Relaxed structures: Fm-3m NdTe(100) on R-3m Bi2Te2Se(0001)

5 cells of NdTe(100) on 6 of Bi2Te2Se(0001), with [011] along [1-210]; the film is strained by −0.2% and −3.9% in the plane and +0.5% along its normal. The learned potential PET-MAD placed the film on the substrate, for up to three pairs of terminations. DFT then relaxed up to 6 Å on each side of the interface, with the rest of the substrate held and the rest of the film rigid, and the same atoms of each slab alone.

The interface (36 Bi, 20 Nd, 18 Se and 56 Te atoms), relaxed in r2SCAN+rVV10:
130
Lattice="4.3063 0 0 0 22.3762 0 0 0 56" pbc="T T F"
Te 0.008 0.005 7.35
Te 2.162 3.734 7.35
Te 0.008 7.463 7.35
Te 2.162 11.193 7.35
Te 0.008 14.922 7.35
Te 2.162 18.651 7.35
Bi 2.159 1.248 9.105
Bi 0.006 4.977 9.105
Bi 2.159 8.707 9.105
Bi 0.006 12.436 9.105
Bi 2.159 16.166 9.105
Bi 0.006 19.895 9.105
Se 0.005 2.49 10.956
Se 2.158 6.219 10.956
Se 0.005 9.948 10.956
Se 2.158 13.678 10.956
Se 0.005 17.407 10.956
Se 2.158 21.136 10.956
Bi 0 0 12.793
Bi 2.153 3.729 12.793
Bi 0 7.459 12.793
Bi 2.153 11.188 12.793
Bi 0 14.918 12.793
Bi 2.153 18.647 12.793
Te 2.153 1.243 14.551
Te 0 4.973 14.551
Te 2.153 8.702 14.551
Te 0 12.431 14.551
Te 2.153 16.161 14.551
Te 0 19.89 14.551
Te 0 2.486 17.656
Te 2.153 6.216 17.656
Te 0 9.945 17.656
Te 2.153 13.674 17.656
Te 0 17.404 17.656
Te 2.153 21.133 17.656
Bi 0 0 19.414
Bi 2.153 3.729 19.414
Bi 0 7.459 19.414
Bi 2.153 11.188 19.414
Bi 0 14.918 19.414
Bi 2.153 18.647 19.414
Se 2.153 1.243 21.261
Se 0 4.973 21.261
Se 2.153 8.702 21.261
Se 0 12.431 21.261
Se 2.153 16.161 21.261
Se 0 19.89 21.261
Bi 0 2.486 23.107
Bi 2.153 6.216 23.107
Bi 0 9.945 23.107
Bi 2.153 13.674 23.107
Bi 0 17.404 23.107
Bi 2.153 21.133 23.107
Te 0 0 24.866
Te 2.153 3.729 24.866
Te 0 7.459 24.866
Te 2.153 11.188 24.866
Te 0 14.918 24.866
Te 2.153 18.647 24.866
Te 2.153 1.243 27.971
Te 0 4.973 27.971
Te 2.153 8.702 27.971
Te 0 12.431 27.971
Te 2.153 16.161 27.971
Te 0 19.89 27.971
Bi 0 2.486 29.729
Bi 2.153 6.216 29.729
Bi 0 9.945 29.729
Bi 2.153 13.674 29.729
Bi 0 17.404 29.729
Bi 2.153 21.133 29.729
Se 4.305 14.977 31.573
Se 2.151 11.193 31.656
Se 2.152 18.645 31.674
Se 2.15 3.728 31.832
Se 4.304 7.52 31.794
Se 4.304 22.276 31.838
Bi 2.15 16.174 33.229
Bi 2.15 1.17 33.325
Bi 4.304 12.453 33.329
Bi 2.15 8.687 33.375
Bi 4.302 5.009 33.562
Bi 4.303 19.786 33.618
Te 2.15 13.643 35.179
Te 4.301 2.504 35.344
Te 4.302 10.229 35.298
Te 4.303 17.075 35.298
Te 2.149 6.365 35.37
Te 2.15 21.008 35.393
Nd 2.147 11.365 37.546
Nd 2.147 15.88 37.541
Nd 2.147 2.439 37.77
Nd 2.147 6.88 38.548
Te 4.3 13.612 38.55
Nd 2.147 20.321 38.544
Te 4.3 0.256 38.629
Te 4.3 4.599 38.637
Te 4.3 9.236 38.684
Te 4.3 18.007 38.693
Te 2.147 2.422 41.707
Te 2.147 11.378 41.722
Te 2.147 15.836 41.726
Nd 4.3 0.181 41.794
Nd 4.3 4.662 41.799
Te 2.147 6.899 41.781
Nd 4.301 9.143 41.819
Nd 4.3 13.604 41.771
Nd 4.3 18.077 41.821
Te 2.147 20.319 41.783
Te 4.301 0.184 44.874
Te 4.301 4.659 44.874
Te 4.301 9.134 44.874
Te 4.301 13.61 44.874
Te 4.301 18.085 44.874
Nd 2.146 2.421 45.108
Nd 2.146 6.896 45.108
Nd 2.146 11.371 45.108
Nd 2.146 15.847 45.108
Nd 2.146 20.322 45.108
Nd 4.297 0.189 47.982
Nd 4.297 4.664 47.982
Nd 4.297 9.14 47.982
Nd 4.297 13.615 47.982
Nd 4.297 18.09 47.982
Te 2.144 2.425 48.501
Te 2.144 6.901 48.501
Te 2.144 11.376 48.501
Te 2.144 15.851 48.501
Te 2.144 20.326 48.501

The strained slab of Fm-3m NdTe(100) alone (20 Nd and 20 Te atoms), relaxed in r2SCAN+rVV10:
40
Lattice="4.3063 0 0 0 22.3762 0 0 0 24" pbc="T T F"
Te 4.299 0.195 6.832
Te 4.298 4.67 6.831
Te 4.299 9.146 6.832
Te 4.299 13.621 6.832
Te 4.299 18.096 6.831
Nd 2.146 2.433 7.53
Nd 2.145 6.908 7.529
Nd 2.146 11.383 7.53
Nd 2.146 15.859 7.529
Nd 2.146 20.333 7.529
Nd 4.298 0.194 10.066
Nd 4.298 4.669 10.065
Nd 4.298 9.145 10.066
Nd 4.298 13.62 10.066
Nd 4.298 18.095 10.065
Te 2.145 2.432 10.623
Te 2.145 6.907 10.623
Te 2.145 11.382 10.623
Te 2.145 15.857 10.623
Te 2.145 20.332 10.623
Te 4.3 0.194 13.53
Te 4.3 4.669 13.53
Te 4.3 9.144 13.53
Te 4.3 13.619 13.53
Te 4.3 18.095 13.53
Nd 2.145 2.431 13.765
Nd 2.145 6.906 13.765
Nd 2.145 11.381 13.765
Nd 2.145 15.857 13.765
Nd 2.145 20.332 13.765
Nd 4.297 0.199 16.639
Nd 4.297 4.674 16.639
Nd 4.297 9.149 16.639
Nd 4.297 13.625 16.639
Nd 4.297 18.1 16.639
Te 2.143 2.435 17.157
Te 2.143 6.91 17.157
Te 2.143 11.385 17.157
Te 2.143 15.861 17.157
Te 2.143 20.336 17.157
